Relaxed point defects in MnWIr2 (Pmma)

Each is one defect in a periodic cell, named by the atoms that it adds and removes. Nearby atoms may have rearranged, and its site needn't be the most stable one. Unless it was free, the lattice is the bulk crystal's, which may come from another functional.

One W vacancy (Ir32Mn16W15, net moment 0.6 μB), relaxed in r2SCAN:
63
Lattice="-8.795 -5.5775 0 -8.795 5.5775 0 0 5.5775 -9.3599" pbc="T T T"
Mn -9.891 2.788 -8.518
Mn -5.5 2.788 -8.518
Mn -14.297 5.577 -8.511
Mn -9.908 5.577 -8.517
Mn -5.483 5.577 -8.517
Mn -1.095 5.577 -8.511
Mn -9.891 8.367 -8.518
Mn -5.5 8.367 -8.518
Ir -12.09 1.395 -7.909
Ir -7.696 1.378 -7.867
Ir -16.491 4.199 -7.867
Ir -12.096 4.182 -7.909
Ir -7.696 4.191 -7.904
Ir -3.295 4.182 -7.909
Ir -12.096 6.973 -7.909
Ir -7.696 6.964 -7.904
Ir -9.871 1.365 -6.193
Ir -5.521 1.365 -6.193
Ir -14.316 4.212 -6.193
Ir -9.875 4.186 -6.217
Ir -5.516 4.186 -6.217
Ir -1.076 4.212 -6.193
Ir -9.875 6.969 -6.217
Ir -5.516 6.969 -6.217
W -12.155 0 -5.517
W -7.696 2.726 -5.54
W -12.093 2.789 -5.535
W -3.298 2.789 -5.535
W -16.491 2.851 -5.54
W -12.031 5.577 -5.517
W -7.696 5.577 -5.472
W -9.809 0 -3.944
W -5.582 0 -3.944
W -14.282 2.778 -3.829
W -9.904 2.8 -3.829
W -5.487 2.8 -3.829
W -1.109 2.778 -3.829
W -9.904 5.577 -3.836
W -5.487 5.577 -3.836
Ir -12.056 -1.383 -3.148
Ir -7.696 -1.397 -3.1
Ir -16.491 1.395 -3.14
Ir -12.056 1.383 -3.148
Ir -7.696 1.397 -3.1
Ir -3.335 1.383 -3.148
Ir -12.13 4.194 -3.148
Ir -7.696 4.182 -3.14
Ir -9.896 -1.388 -1.441
Ir -5.496 -1.388 -1.441
Ir -14.279 1.392 -1.443
Ir -9.896 1.388 -1.441
Ir -5.496 1.388 -1.441
Ir -1.112 1.392 -1.443
Ir -9.907 4.185 -1.443
Ir -5.484 4.185 -1.443
Mn -12.093 -2.789 -0.853
Mn -16.491 0 -0.853
Mn -12.093 2.789 -0.853
Mn -7.696 -2.803 -0.827
Mn -12.087 0 -0.844
Mn -7.696 0 -0.833
Mn -3.305 0 -0.844
Mn -7.696 2.803 -0.827

One Mn vacancy (Ir32Mn15W16, net moment 3 μB), relaxed in r2SCAN:
63
Lattice="-8.795 -5.5775 0 -8.795 5.5775 0 0 5.5775 -9.3599" pbc="T T T"
Mn -9.894 2.793 -8.52
Mn -5.497 2.793 -8.52
Mn -14.289 5.577 -8.51
Mn -9.868 5.577 -8.528
Mn -5.523 5.577 -8.528
Mn -1.102 5.577 -8.51
Mn -9.894 8.362 -8.52
Mn -5.497 8.362 -8.52
Ir -12.093 1.395 -7.918
Ir -7.696 1.396 -7.93
Ir -16.491 4.181 -7.93
Ir -12.093 4.182 -7.918
Ir -7.696 4.193 -7.931
Ir -3.298 4.182 -7.918
Ir -12.093 6.973 -7.918
Ir -7.696 6.962 -7.931
Ir -9.895 1.396 -6.224
Ir -5.497 1.396 -6.224
Ir -14.292 4.182 -6.224
Ir -9.899 4.183 -6.223
Ir -5.493 4.183 -6.223
Ir -1.1 4.182 -6.224
Ir -9.899 6.972 -6.223
Ir -5.493 6.972 -6.223
W -12.094 0 -5.51
W -7.696 0 -5.526
W -16.491 2.781 -5.518
W -12.093 2.789 -5.506
W -7.696 2.797 -5.518
W -3.298 2.789 -5.506
W -12.092 5.577 -5.51
W -7.696 5.577 -5.511
W -9.881 0 -3.845
W -5.51 0 -3.845
W -14.298 2.789 -3.842
W -9.888 2.788 -3.842
W -5.503 2.788 -3.842
W -1.093 2.789 -3.842
W -9.907 5.577 -3.847
W -5.485 5.577 -3.847
Ir -12.09 -1.393 -3.131
Ir -7.696 -1.384 -3.131
Ir -16.491 1.391 -3.136
Ir -12.09 1.393 -3.131
Ir -7.696 1.384 -3.131
Ir -3.301 1.393 -3.131
Ir -12.096 4.184 -3.131
Ir -7.696 4.186 -3.136
Ir -9.891 -1.355 -1.416
Ir -5.5 -1.355 -1.416
Ir -14.304 1.4 -1.438
Ir -9.891 1.355 -1.416
Ir -5.5 1.355 -1.416
Ir -1.087 1.4 -1.438
Ir -9.882 4.177 -1.438
Ir -5.509 4.177 -1.438
Mn -12.093 -2.789 -0.85
Mn -7.696 -2.748 -0.858
Mn -7.696 2.748 -0.858
Mn -12.093 2.789 -0.85
Mn -16.491 0 -0.84
Mn -12.123 0 -0.828
Mn -3.268 0 -0.828

One Ir vacancy (Ir31Mn16W16), relaxed in r2SCAN:
63
Lattice="-8.795 -5.5775 0 -8.795 5.5775 0 0 5.5775 -9.3599" pbc="T T T"
Mn -9.867 2.775 -8.508
Mn -5.524 2.775 -8.508
Mn -14.319 5.591 -8.508
Mn -9.906 5.584 -8.52
Mn -5.485 5.584 -8.52
Mn -1.072 5.591 -8.508
Mn -9.906 8.359 -8.52
Mn -5.485 8.359 -8.52
Ir -12.075 1.394 -7.923
Ir -16.491 4.159 -7.933
Ir -12.093 4.183 -7.928
Ir -7.696 4.206 -7.933
Ir -3.298 4.183 -7.928
Ir -12.111 6.972 -7.923
Ir -7.696 6.972 -7.914
Ir -9.888 1.394 -6.238
Ir -5.503 1.394 -6.238
Ir -14.301 4.186 -6.233
Ir -9.885 4.181 -6.233
Ir -5.506 4.181 -6.233
Ir -1.09 4.186 -6.233
Ir -9.894 6.972 -6.227
Ir -5.497 6.972 -6.227
W -12.101 -0.005 -5.521
W -7.696 0.012 -5.522
W -16.491 2.786 -5.502
W -12.101 2.793 -5.521
W -7.696 2.777 -5.522
W -3.29 2.793 -5.521
W -12.085 5.573 -5.521
W -7.696 5.58 -5.502
W -9.891 -0.009 -3.849
W -5.501 -0.009 -3.849
W -14.289 2.787 -3.846
W -9.891 2.798 -3.849
W -5.501 2.798 -3.849
W -1.102 2.787 -3.846
W -9.897 5.579 -3.845
W -5.494 5.579 -3.845
Ir -12.093 -1.394 -3.135
Ir -7.696 -1.391 -3.147
Ir -16.491 1.394 -3.122
Ir -12.08 1.394 -3.148
Ir -7.696 1.394 -3.147
Ir -3.312 1.394 -3.148
Ir -12.093 4.183 -3.135
Ir -7.696 4.179 -3.147
Ir -9.883 -1.399 -1.43
Ir -5.508 -1.399 -1.43
Ir -14.291 1.394 -1.425
Ir -9.894 1.394 -1.449
Ir -5.497 1.394 -1.449
Ir -1.1 1.394 -1.425
Ir -9.883 4.188 -1.429
Ir -5.508 4.188 -1.429
Mn -7.696 0.008 -0.859
Mn -7.696 2.78 -0.859
Mn -12.09 -2.789 -0.849
Mn -7.696 -2.802 -0.82
Mn -16.491 0.014 -0.82
Mn -12.096 0 -0.849
Mn -3.295 0 -0.849
Mn -12.096 2.788 -0.849
